Relaxed crystal structures

AlSb(BO3)2 (R-3), relaxed in r2SCAN:
{"group": "R-3", "cell": {"a": 4.739, "c": 15.284}, "sites": [["Al", "3a", 0, 0, 0], ["Sb", "3b", 0, 0, 0.5], ["B", "6c", 0, 0, 0.2626], ["O", "18f", 0.0224, 0.4033, 0.4066]]}

BaSb2O(BO3)2 (Pnma), relaxed in r2SCAN:
{"group": "Pnma", "cell": {"a": 9.272, "b": 12.816, "c": 6.305}, "sites": [["Ba", "4c", 0.2149, 0.25, 0.0917], ["Sb", "8d", 0.1456, 0.6019, 0.1061], ["B", "8d", 0.0729, 0.1206, 0.5625], ["O", "4c", 0.3934, 0.25, 0.5174], ["O", "8d", 0.0734, 0.628, 0.4118], ["O", "8d", 0.1456, 0.1138, 0.378], ["O", "8d", 0.1608, 0.1217, 0.7458]]}
